Relaxed surfaces of ZnMg4O5 (Cmcm)

Miller indices refer to the conventional cell with roughly a = 4.2 Å, b = 21.1 Å, c = 4.2 Å. A slab's termination, or an adsorbate's site, needn't be the most stable one. Unless it was free, the lattice is the bulk crystal's, which may come from another functional.

A (001) slab (16 Mg, 20 O and 4 Zn atoms), relaxed in r2SCAN:
40
Lattice="4.2167 0 0 -2.1084 10.5529 0 0 0 20.6454" pbc="T T F"
O 0 1.05 7.146
O 2.108 3.163 7.144
O 2.108 7.384 7.095
Mg 2.108 1.065 7.187
Zn 0 3.165 7.172
O 0 5.285 7.153
Mg 2.108 5.262 7.187
Mg 0 7.394 7.184
O 0 9.499 7.154
Mg 2.108 9.495 7.194
Zn 2.108 7.382 9.232
Mg 0 1.075 9.273
O 2.108 1.065 9.278
O 0 3.164 9.29
Mg 2.108 3.157 9.275
O 2.108 5.238 9.272
Mg 0 5.265 9.269
O 0 7.386 9.261
Mg 0 9.501 9.265
O 2.108 9.53 9.269
O 0 1.023 11.377
Mg 2.108 1.052 11.381
Zn 0 3.171 11.413
O 2.108 3.167 11.385
O 0 5.315 11.373
Mg 2.108 5.288 11.376
Mg 0 7.396 11.37
O 2.108 7.389 11.356
O 0 9.488 11.367
Mg 2.108 9.478 11.373
Mg 0 1.058 13.451
O 2.108 1.054 13.491
O 0 3.169 13.55
Mg 2.108 3.159 13.462
Mg 0 5.291 13.459
O 2.108 5.268 13.492
O 0 7.39 13.502
Zn 2.108 7.388 13.474
Mg 0 9.488 13.458
O 2.108 9.503 13.499

A (001) slab with H added as an adsorbate (1 H, 32 Mg, 40 O and 8 Zn atoms), relaxed in r2SCAN with the first 40 atoms held:
81
Lattice="8.4334 0 0 -2.1084 10.5529 0 0 0 20.6454" pbc="T T F"
O 2.108 7.384 5.845
O 6.325 7.384 5.845
O 0 1.05 5.896
Mg 2.108 1.065 5.937
O 4.217 1.05 5.896
Mg 6.325 1.065 5.937
Zn 0 3.165 5.922
O 2.108 3.163 5.894
Zn 4.217 3.165 5.922
O 6.325 3.163 5.894
O 0 5.285 5.903
Mg 2.108 5.262 5.937
O 4.217 5.285 5.903
Mg 6.325 5.262 5.937
Mg 0 7.394 5.934
Mg 4.217 7.394 5.934
O 0 9.499 5.904
Mg 2.108 9.495 5.944
O 4.217 9.499 5.904
Mg 6.325 9.495 5.944
Mg 0 1.075 8.023
O 2.108 1.065 8.028
Mg 4.217 1.075 8.023
O 6.325 1.065 8.028
O 0 3.164 8.04
Mg 2.108 3.157 8.025
O 4.217 3.164 8.04
Mg 6.325 3.157 8.025
O 2.108 5.238 8.022
O 6.325 5.238 8.022
Mg 0 5.265 8.019
Mg 4.217 5.265 8.019
O 0 7.386 8.011
Zn 2.108 7.382 7.982
O 4.217 7.386 8.011
Zn 6.325 7.382 7.982
Mg 0 9.501 8.015
O 2.108 9.53 8.019
Mg 4.217 9.501 8.015
O 6.325 9.53 8.019
Zn 0 3.174 10.049
Mg 2.108 1.048 10.143
O 4.217 1.036 10.13
Mg 6.326 1.048 10.145
Mg 2.107 5.289 10.146
O 4.217 5.301 10.132
Mg 6.326 5.29 10.146
Mg 0.001 7.405 10.12
O 2.106 7.386 10.108
Mg 4.215 7.393 10.121
O 6.328 7.383 10.109
O -0.003 9.495 10.117
Mg 2.109 9.478 10.122
O 4.22 9.49 10.119
Mg 6.324 9.466 10.122
O 0 1.05 10.157
O 2.056 3.163 10.172
Zn 4.217 3.172 10.161
O 6.378 3.164 10.173
O 0 5.291 10.156
Mg -0.001 0.968 12.235
Mg 4.219 1.039 12.221
O 2.097 1.057 12.244
O 6.337 1.057 12.244
O 2.093 5.243 12.246
O 6.341 5.25 12.248
Mg 4.215 5.307 12.244
O 0.006 7.417 12.245
O 4.211 7.388 12.247
Mg 0.01 9.484 12.221
O 2.111 9.518 12.24
Mg 4.207 9.478 12.221
O 6.322 9.492 12.244
Mg 2.187 3.155 12.256
O 4.218 3.16 12.285
Mg 6.248 3.156 12.257
Mg 0.002 5.392 12.257
Zn 2.118 7.398 12.25
Zn 6.315 7.392 12.252
O -0.003 3.145 12.7
H 0.001 3.174 13.683

A (001) slab with H added as an adsorbate (1 H, 32 Mg, 40 O and 8 Zn atoms, net moment 1 μB), relaxed in r2SCAN with the first 40 atoms held:
81
Lattice="8.4334 0 0 -2.1084 10.5529 0 0 0 20.6454" pbc="T T F"
O 2.108 7.384 5.845
O 6.325 7.384 5.845
O 0 1.05 5.896
Mg 2.108 1.065 5.937
O 4.217 1.05 5.896
Mg 6.325 1.065 5.937
Zn 0 3.165 5.922
O 2.108 3.163 5.894
Zn 4.217 3.165 5.922
O 6.325 3.163 5.894
O 0 5.285 5.903
Mg 2.108 5.262 5.937
O 4.217 5.285 5.903
Mg 6.325 5.262 5.937
Mg 0 7.394 5.934
Mg 4.217 7.394 5.934
O 0 9.499 5.904
Mg 2.108 9.495 5.944
O 4.217 9.499 5.904
Mg 6.325 9.495 5.944
Mg 0 1.075 8.023
O 2.108 1.065 8.028
Mg 4.217 1.075 8.023
O 6.325 1.065 8.028
O 0 3.164 8.04
Mg 2.108 3.157 8.025
O 4.217 3.164 8.04
Mg 6.325 3.157 8.025
O 2.108 5.238 8.022
O 6.325 5.238 8.022
Mg 0 5.265 8.019
Mg 4.217 5.265 8.019
O 0 7.386 8.011
Zn 2.108 7.382 7.982
O 4.217 7.386 8.011
Zn 6.325 7.382 7.982
Mg 0 9.501 8.015
O 2.108 9.53 8.019
Mg 4.217 9.501 8.015
O 6.325 9.53 8.019
O 0 1.023 10.124
O 4.217 1.026 10.123
Mg 2.108 1.051 10.128
Mg 6.325 1.052 10.128
O 2.108 3.164 10.13
O 6.325 3.166 10.131
O 0 5.314 10.119
Mg 2.108 5.286 10.13
O 4.217 5.314 10.119
Mg 6.325 5.285 10.124
Mg 0.001 7.396 10.123
Mg 4.216 7.396 10.123
O 6.325 7.389 10.097
O 0 9.488 10.113
Mg 2.109 9.479 10.127
O 4.217 9.488 10.113
Mg 6.325 9.48 10.121
Zn 0 3.17 10.163
Zn 4.216 3.17 10.162
O 2.108 7.389 10.161
Mg -0.001 1.059 12.199
O 2.107 1.056 12.237
Mg 4.218 1.066 12.198
O 6.327 1.056 12.237
Mg 2.108 3.152 12.209
Mg 6.326 3.157 12.209
O 2.108 5.242 12.221
Mg -0.003 5.284 12.206
Mg 4.219 5.284 12.206
O 6.325 5.26 12.237
O -0.034 7.39 12.233
O 4.25 7.39 12.233
Zn 6.325 7.388 12.22
Mg -0.003 9.495 12.206
O 2.108 9.528 12.227
Mg 4.22 9.495 12.205
O 6.325 9.51 12.244
O -0.001 3.166 12.296
O 4.218 3.166 12.296
Zn 2.108 7.388 12.299
H 2.105 7.39 13.965

A (001) slab (32 Mg, 40 O and 8 Zn atoms), relaxed in r2SCAN with the first 40 atoms held:
80
Lattice="8.4334 0 0 -2.1084 10.5529 0 0 0 20.6454" pbc="T T F"
O 2.108 7.384 5.845
O 6.325 7.384 5.845
O 0 1.05 5.896
Mg 2.108 1.065 5.937
O 4.217 1.05 5.896
Mg 6.325 1.065 5.937
Zn 0 3.165 5.922
O 2.108 3.163 5.894
Zn 4.217 3.165 5.922
O 6.325 3.163 5.894
O 0 5.285 5.903
Mg 2.108 5.262 5.937
O 4.217 5.285 5.903
Mg 6.325 5.262 5.937
Mg 0 7.394 5.934
Mg 4.217 7.394 5.934
O 0 9.499 5.904
Mg 2.108 9.495 5.944
O 4.217 9.499 5.904
Mg 6.325 9.495 5.944
Mg 0 1.075 8.023
O 2.108 1.065 8.028
Mg 4.217 1.075 8.023
O 6.325 1.065 8.028
O 0 3.164 8.04
Mg 2.108 3.157 8.025
O 4.217 3.164 8.04
Mg 6.325 3.157 8.025
O 2.108 5.238 8.022
O 6.325 5.238 8.022
Mg 0 5.265 8.019
Mg 4.217 5.265 8.019
O 0 7.386 8.011
Zn 2.108 7.382 7.982
O 4.217 7.386 8.011
Zn 6.325 7.382 7.982
Mg 0 9.501 8.015
O 2.108 9.53 8.019
Mg 4.217 9.501 8.015
O 6.325 9.53 8.019
O 0 1.023 10.125
O 4.217 1.023 10.125
Mg 2.108 1.051 10.13
Mg 6.325 1.051 10.13
O 2.108 3.166 10.133
O 6.326 3.166 10.133
O 0 5.315 10.122
Mg 2.109 5.287 10.126
O 4.217 5.314 10.122
Mg 6.325 5.287 10.126
Mg 0 7.396 10.12
O 2.109 7.388 10.105
Mg 4.217 7.396 10.119
O 6.325 7.389 10.105
O 0 9.487 10.116
Mg 2.108 9.478 10.122
O 4.217 9.487 10.117
Mg 6.325 9.477 10.122
Zn 0 3.171 10.163
Zn 4.217 3.17 10.164
Mg 0 1.058 12.198
O 2.109 1.053 12.24
Mg 4.217 1.056 12.2
O 6.324 1.053 12.24
Mg 2.108 3.159 12.208
Mg 6.325 3.159 12.208
Mg 0 5.291 12.206
O 2.109 5.266 12.242
Mg 4.217 5.291 12.209
O 6.324 5.267 12.242
O 0 7.388 12.25
Zn 2.108 7.389 12.222
Zn 6.325 7.389 12.222
Mg 0 9.487 12.208
O 2.108 9.502 12.249
Mg 4.217 9.487 12.208
O 6.325 9.503 12.248
O 0 3.168 12.298
O 4.217 3.168 12.298
O 4.216 7.39 12.251
